Relaxed structures: P-6m2 ZrTe(11-20) on I4/mmm WSi2(001)

5 cells of ZrTe(11-20) on 12 of WSi2(001), with [1-100] along [100]; the film is strained by −0.8% and −2.3% in the plane and +1.4% along its normal. The learned potential PET-MAD placed the film on the substrate, for up to three pairs of terminations. DFT then relaxed up to 6 Å on each side of the interface, with the rest of the substrate held and the rest of the film rigid, and the same atoms of each slab alone.

The interface (72 Si, 35 Te, 36 W and 35 Zr atoms), relaxed in r2SCAN+rVV10:
178
Lattice="6.4072 0 0 0 19.2216 0 0 0 38.4" pbc="T T F"
Si 1.607 1.6 6.954
Si 4.811 1.6 6.954
Si 1.607 4.804 6.954
Si 4.811 4.804 6.954
Si 1.607 8.007 6.954
Si 4.811 8.007 6.954
Si 1.607 11.211 6.954
Si 4.811 11.211 6.954
Si 1.607 14.414 6.954
Si 4.811 14.414 6.954
Si 1.607 17.618 6.954
Si 4.811 17.618 6.954
W 0.003 -0.001 8.231
W 3.206 -0.001 8.231
W 0.003 3.203 8.231
W 3.206 3.203 8.231
W 0.003 6.407 8.231
W 3.206 6.407 8.231
W 0.003 9.61 8.231
W 3.206 9.61 8.231
W 0.003 12.814 8.231
W 3.206 12.814 8.231
W 0.003 16.017 8.231
W 3.206 16.017 8.231
Si 1.605 1.6 9.481
Si 4.809 1.6 9.481
Si 1.605 4.804 9.481
Si 4.809 4.804 9.481
Si 1.605 8.007 9.481
Si 4.809 8.007 9.481
Si 1.605 11.211 9.481
Si 4.809 11.211 9.481
Si 1.605 14.415 9.481
Si 4.809 14.415 9.481
Si 1.605 17.618 9.481
Si 4.809 17.618 9.481
Si 0.001 -0.001 10.786
Si 3.205 -0.001 10.786
Si 0.001 3.203 10.786
Si 3.205 3.203 10.786
Si 0.001 6.406 10.786
Si 3.205 6.406 10.786
Si 0.001 9.61 10.786
Si 3.205 9.61 10.786
Si 0.001 12.813 10.786
Si 3.205 12.813 10.786
Si 0.001 16.017 10.786
Si 3.205 16.017 10.786
W 1.602 1.602 12.076
W 4.805 1.602 12.076
W 1.602 4.805 12.076
W 4.805 4.805 12.076
W 1.602 8.009 12.076
W 4.805 8.009 12.076
W 1.602 11.213 12.076
W 4.805 11.213 12.076
W 1.602 14.416 12.076
W 4.805 14.416 12.076
W 1.602 17.62 12.076
W 4.805 17.62 12.076
Si 3.18 0.003 13.392
Si 6.405 0.006 13.385
Si 3.18 3.2 13.392
Si 6.405 3.197 13.385
Si 0.011 6.405 13.378
Si 3.199 6.407 13.373
Si 0.026 9.61 13.4
Si 3.212 9.617 13.39
Si 0.026 12.815 13.4
Si 3.212 12.808 13.39
Si 0.011 16.02 13.378
Si 3.2 16.017 13.373
Si 4.809 4.796 14.65
Si 4.81 17.629 14.65
Si 1.555 1.601 14.733
Si 4.773 1.601 14.671
Si 1.565 4.802 14.712
Si 1.612 8.006 14.712
Si 4.846 8.01 14.677
Si 1.622 11.212 14.743
Si 4.879 11.212 14.711
Si 1.612 14.418 14.712
Si 4.846 14.415 14.678
Si 1.566 17.623 14.712
W 3.133 3.208 15.948
W 0.013 6.399 15.928
W 3.222 6.38 15.915
W 3.255 9.598 15.93
W 3.255 12.827 15.93
W 0.014 16.025 15.929
W 3.223 16.044 15.915
W 3.134 19.216 15.947
W 6.358 3.206 16.032
W 6.358 19.218 16.03
W 0.078 9.58 16.056
W 0.079 12.843 16.058
Si 4.717 1.602 17.145
Si 4.8 4.815 17.139
Si 4.801 17.609 17.139
Si 4.816 7.942 17.188
Si 4.817 11.212 17.209
Si 4.816 14.482 17.188
Si 1.791 7.941 17.34
Si 1.792 14.485 17.34
Si 1.494 1.598 17.397
Si 1.539 4.974 17.37
Si 1.793 11.212 17.357
Si 1.543 17.451 17.369
Zr 0.07 7.451 19.239
Zr 0.068 14.962 19.239
Zr 0.462 3.479 19.323
Zr 0.003 11.207 19.273
Zr 0.459 18.934 19.325
Te 4.618 1.596 19.649
Te 4.518 5.367 19.612
Te 4.247 9.306 19.578
Te 4.246 13.106 19.577
Te 4.516 17.046 19.612
Te 1.292 5.436 21.344
Te 1.174 9.278 21.304
Te 1.173 13.133 21.304
Te 1.292 16.975 21.343
Te 1.354 1.595 21.394
Zr 3.494 3.517 21.52
Zr 3.431 7.37 21.526
Zr 3.43 15.041 21.526
Zr 3.494 18.895 21.52
Zr 3.368 11.206 21.559
Zr 0.294 7.368 23.334
Zr 0.275 11.206 23.333
Zr 0.293 15.044 23.334
Te 4.581 1.595 23.391
Zr 0.329 3.529 23.352
Te 4.555 5.439 23.378
Te 4.52 9.28 23.377
Te 4.52 13.131 23.377
Te 4.555 16.972 23.377
Zr 0.329 18.882 23.351
Te 1.329 1.595 25.281
Zr 3.488 3.517 25.281
Te 1.329 5.439 25.281
Zr 3.488 7.361 25.281
Te 1.329 9.284 25.281
Zr 3.488 11.206 25.281
Te 1.329 13.128 25.281
Zr 3.488 15.05 25.281
Te 1.329 16.972 25.281
Zr 3.488 18.894 25.281
Te 4.502 1.595 27.219
Zr 0.25 3.518 27.187
Te 4.502 5.439 27.219
Zr 0.25 7.362 27.187
Te 4.502 9.283 27.219
Zr 0.25 11.206 27.187
Te 4.502 13.127 27.219
Zr 0.25 15.051 27.187
Te 4.502 16.972 27.219
Zr 0.25 18.895 27.187
Te 1.318 1.596 29.099
Te 1.318 5.44 29.099
Te 1.318 9.285 29.099
Te 1.318 13.129 29.099
Te 1.318 16.973 29.099
Zr 3.526 3.517 29.198
Zr 3.526 7.362 29.198
Zr 3.526 11.206 29.198
Zr 3.526 15.05 29.198
Zr 3.526 18.895 29.198
Zr 6.232 3.518 30.578
Zr 6.232 7.363 30.578
Zr 6.232 11.207 30.578
Zr 6.232 15.051 30.578
Zr 6.232 18.896 30.578
Te 4.247 1.595 31.434
Te 4.247 5.439 31.434
Te 4.247 9.283 31.434
Te 4.247 13.128 31.434
Te 4.247 16.972 31.434

The strained slab of P-6m2 ZrTe(11-20) alone (35 Te and 35 Zr atoms), relaxed in r2SCAN+rVV10:
70
Lattice="6.4072 0 0 0 19.2216 0 0 0 25.6" pbc="T T F"
Te 4.401 1.589 6.677
Te 4.401 5.434 6.677
Te 4.401 9.278 6.677
Te 4.401 13.122 6.677
Te 4.401 16.966 6.677
Zr 6.364 3.512 7.546
Zr 6.364 7.355 7.546
Zr 6.364 11.2 7.546
Zr 6.364 15.044 7.546
Zr 6.364 18.888 7.546
Zr 3.662 3.511 8.92
Zr 3.662 7.356 8.92
Zr 3.662 11.2 8.92
Zr 3.662 15.044 8.921
Zr 3.662 18.889 8.92
Te 1.488 1.589 8.968
Te 1.488 5.433 8.969
Te 1.488 9.278 8.968
Te 1.488 13.122 8.968
Te 1.488 16.966 8.968
Te 4.64 1.589 10.887
Zr 0.4 3.511 10.877
Te 4.64 5.433 10.887
Zr 0.4 7.356 10.877
Te 4.64 9.278 10.887
Zr 0.4 11.2 10.877
Te 4.64 13.122 10.887
Zr 0.4 15.044 10.877
Te 4.64 16.966 10.887
Zr 0.4 18.889 10.877
Te 1.448 1.589 12.8
Zr 3.607 3.511 12.8
Te 1.448 5.434 12.8
Zr 3.607 7.355 12.8
Te 1.448 9.278 12.8
Zr 3.607 11.2 12.8
Te 1.448 13.122 12.8
Zr 3.607 15.044 12.8
Te 1.448 16.966 12.8
Zr 3.607 18.888 12.8
Te 4.621 1.589 14.738
Zr 0.369 3.512 14.707
Te 4.621 5.433 14.738
Zr 0.369 7.356 14.707
Te 4.621 9.277 14.738
Zr 0.369 11.2 14.707
Te 4.621 13.122 14.738
Zr 0.369 15.045 14.707
Te 4.621 16.966 14.738
Zr 0.369 18.889 14.707
Te 1.437 1.59 16.618
Te 1.437 5.434 16.618
Te 1.437 9.279 16.618
Te 1.437 13.123 16.618
Te 1.437 16.967 16.618
Zr 3.645 3.512 16.717
Zr 3.645 7.356 16.717
Zr 3.645 11.2 16.717
Zr 3.645 15.044 16.717
Zr 3.645 18.889 16.717
Zr 6.351 3.513 18.097
Zr 6.351 7.357 18.097
Zr 6.351 11.201 18.097
Zr 6.351 15.046 18.097
Zr 6.351 18.89 18.097
Te 4.366 1.589 18.953
Te 4.366 5.433 18.953
Te 4.366 9.277 18.953
Te 4.366 13.122 18.953
Te 4.366 16.966 18.953
